Relaxed structures from a DFT study of 4H-SiC (P63mc) with B on 1.56% of the Si sites (7.6×10²⁰ cm⁻³); periodic array of neutral dopants, site beside 4 C (hexagonal), at the undoped r2SCAN lattice

They can include metastable forms, forms that only their symmetry keeps from distorting, and reference structures, such as a clean host or a free molecule. Many lattices were held, and may come from another functional.

A doped cell (1 B, 64 C and 63 Si atoms), relaxed in r2SCAN on the undoped crystal's lattice:
128
Lattice="0 0 10.0772 12.3113 0 0 -6.1556 10.6619 0" pbc="T T T"
Si 3.071 -0.001 0.003
Si 6.162 -0.001 0.003
Si 1.535 2.66 0.003
Si 4.617 2.665 0.003
Si 7.699 2.66 0.003
Si 10.772 2.66 0
Si -3.078 5.331 0
Si 0 5.331 0
Si 3.08 5.337 0.003
Si 6.153 5.337 0.003
Si -1.539 7.997 0
Si 1.543 7.999 0
Si 4.617 8.022 0.04
Si 7.69 7.999 0
Si 3.1 10.649 0.04
Si 6.134 10.649 0.04
C -1.539 2.665 1.886
C 1.53 2.655 1.891
C 4.617 2.665 1.891
C 7.704 2.655 1.891
C -3.078 5.331 1.889
C 0 5.331 1.889
C 3.082 5.344 1.891
C 6.151 5.344 1.891
C -4.618 7.997 1.886
C -1.539 7.996 1.889
C 1.54 7.997 1.886
C 4.617 8.108 1.927
C 3.174 10.606 1.927
C 6.059 10.606 1.927
C -3.092 10.659 1.891
C 0.014 10.659 1.891
Si -0.022 1.738 2.518
Si 9.256 1.738 2.518
Si 3.073 1.774 2.52
Si 6.161 1.774 2.52
Si -1.539 4.438 2.52
Si 1.539 4.442 2.52
Si 4.617 4.449 2.52
Si 7.694 4.442 2.52
Si -3.082 7.11 2.52
Si 0.004 7.11 2.52
Si 3.1 7.147 2.518
Si 6.133 7.147 2.518
Si -4.662 9.773 2.518
Si -1.539 9.773 2.52
Si 1.584 9.773 2.518
B 4.617 9.773 2.524
C 4.617 9.773 4.295
C -0.002 1.777 4.413
C 3.077 1.777 4.415
C 6.156 1.777 4.415
C 9.236 1.777 4.413
C -1.539 4.442 4.414
C 1.54 4.442 4.415
C 4.617 4.443 4.415
C 7.694 4.442 4.415
C -3.078 7.108 4.414
C 0 7.108 4.414
C 3.077 7.11 4.413
C 6.157 7.11 4.413
C -4.618 9.771 4.413
C -1.539 9.774 4.415
C 1.54 9.771 4.413
Si 3.073 -0.001 5.038
Si 6.161 -0.001 5.038
Si 1.536 2.661 5.038
Si 4.617 2.665 5.039
Si 7.698 2.661 5.038
Si 10.772 2.661 5.038
Si -3.079 5.33 5.039
Si 0.001 5.33 5.039
Si 3.08 5.336 5.038
Si 6.154 5.336 5.038
Si -1.539 7.997 5.039
Si 1.543 7.998 5.038
Si 4.617 8.026 5.002
Si 7.691 7.998 5.038
Si 3.104 10.647 5.002
Si 6.13 10.647 5.002
C 3.076 0 6.929
C 6.158 0 6.929
C -1.539 2.665 6.927
C 1.538 2.663 6.929
C 4.617 2.665 6.928
C 7.696 2.663 6.929
C -3.078 5.331 6.927
C 0 5.331 6.927
C 3.079 5.333 6.929
C 6.154 5.333 6.929
C -4.617 7.997 6.927
C -1.539 7.996 6.927
C 1.539 7.997 6.927
C 4.617 8.005 6.909
C 3.085 10.657 6.909
C 6.148 10.657 6.909
Si 1.528 0.882 7.559
Si 4.617 0.888 7.56
Si 7.705 0.882 7.559
Si 10.772 0.883 7.556
Si -0.001 3.553 7.559
Si 3.077 3.554 7.56
Si 6.156 3.554 7.56
Si 9.234 3.553 7.559
Si -1.539 6.219 7.558
Si 1.539 6.22 7.559
Si 4.617 6.232 7.559
Si 7.694 6.22 7.559
Si -3.079 8.885 7.559
Si 0.001 8.885 7.559
Si 3.083 8.888 7.556
Si 6.151 8.888 7.556
C 1.526 0.881 9.462
C 4.617 0.887 9.455
C 7.707 0.881 9.462
C 10.772 0.887 9.451
C -0.001 3.554 9.453
C 3.077 3.555 9.455
C 6.157 3.555 9.455
C 9.234 3.554 9.453
C -1.539 6.219 9.453
C 1.538 6.22 9.453
C 4.617 6.234 9.462
C 7.695 6.22 9.453
C -3.078 8.884 9.453
C 0 8.884 9.453
C 3.079 8.886 9.451
C 6.154 8.886 9.451

A doped cell (1 B, 64 C and 63 Si atoms), relaxed in r2SCAN on the undoped crystal's lattice:
128
Lattice="0 0 10.0772 12.3113 0 0 -6.1556 10.6619 0" pbc="T T T"
B 0 0 0.02
Si 6.156 0 0
Si 4.612 2.663 0
Si 7.699 2.663 0
Si -3.078 5.331 0
Si 0 5.326 0.001
Si 3.078 5.331 0
Si 6.156 5.337 0
Si -1.543 7.999 0.001
Si 1.543 7.999 0.001
C 0 0 1.77
C 3.076 0 1.887
C 6.156 0 1.889
C 9.235 0 1.887
C -1.538 2.664 1.887
C 1.538 2.664 1.887
C 4.616 2.665 1.889
C 7.695 2.665 1.889
C -3.078 5.331 1.889
C 0 5.33 1.889
C 3.078 5.331 1.889
C 6.156 5.331 1.889
C -4.618 7.998 1.887
C -1.539 7.997 1.889
C 1.539 7.997 1.889
C 4.618 7.998 1.887
Si 0 1.748 2.486
Si 3.074 1.775 2.518
Si 6.156 1.777 2.52
Si 9.237 1.775 2.518
Si -1.538 4.437 2.519
Si 1.538 4.437 2.519
Si 4.617 4.442 2.52
Si 7.694 4.442 2.52
Si -3.082 7.111 2.519
Si 0 7.108 2.521
Si 3.082 7.111 2.519
Si 6.156 7.112 2.518
Si -4.642 9.788 2.486
Si -1.544 9.775 2.519
Si 1.544 9.775 2.519
Si 4.642 9.788 2.486
C 0 1.77 4.397
C 3.078 1.777 4.414
C 6.156 1.777 4.414
C 9.233 1.777 4.414
C -1.539 4.44 4.416
C 1.539 4.44 4.416
C 4.617 4.442 4.414
C 7.694 4.442 4.414
C -3.08 7.109 4.416
C 0 7.108 4.415
C 3.08 7.109 4.416
C 6.156 7.108 4.414
C -4.623 9.777 4.397
C -1.541 9.775 4.416
C 1.541 9.775 4.416
C 4.623 9.777 4.397
Si 0 0 5.033
Si 3.068 0.001 5.039
Si 6.156 0.001 5.04
Si 9.243 0.001 5.039
Si -1.534 2.657 5.039
Si 1.534 2.657 5.039
Si 4.616 2.665 5.039
Si 7.696 2.665 5.039
Si -3.078 5.331 5.04
Si 0 5.329 5.04
Si 3.078 5.331 5.04
Si 6.156 5.332 5.039
Si -4.622 8.005 5.039
Si -1.541 7.998 5.04
Si 1.541 7.998 5.04
Si 4.622 8.005 5.039
C 0 0 6.912
C 3.069 0.001 6.931
C 6.156 0.001 6.929
C 9.242 0.001 6.931
C 1.536 2.657 6.931
C 4.616 2.665 6.926
C 7.695 2.665 6.926
C 10.776 2.657 6.931
C -3.078 5.331 6.929
C 0 5.33 6.928
C 3.078 5.331 6.929
C 6.156 5.332 6.926
C -1.539 7.997 6.928
C 1.539 7.997 6.928
C 4.622 8.003 6.931
C 7.689 8.003 6.931
Si 1.515 0.875 7.596
Si 4.61 0.888 7.56
Si 7.701 0.888 7.56
Si 10.797 0.875 7.596
Si 0 3.55 7.563
Si 3.074 3.549 7.56
Si 9.237 3.549 7.56
Si 6.156 3.554 7.558
Si -1.54 6.219 7.56
Si 1.54 6.219 7.56
Si 4.619 6.225 7.56
Si 7.692 6.225 7.56
Si -3.081 8.887 7.563
Si 0 8.886 7.56
Si 3.081 8.887 7.563
Si 6.156 8.913 7.596
C 1.439 0.831 9.491
C 10.872 0.831 9.491
C 4.603 0.886 9.453
C 7.709 0.886 9.453
C 3.069 3.543 9.453
C 9.243 3.543 9.453
C 0 3.553 9.454
C 6.156 3.554 9.453
C -1.539 6.22 9.454
C 1.539 6.22 9.454
C 4.622 6.233 9.453
C 7.689 6.233 9.453
C -3.078 8.885 9.454
C 0 8.884 9.454
C 3.078 8.885 9.454
C 6.156 9 9.491
Si 3.032 0.002 10.076
Si 9.279 0.002 10.076
Si 1.518 2.625 10.076
Si 10.793 2.625 10.076
Si 4.642 8.035 10.076
Si 7.67 8.035 10.076
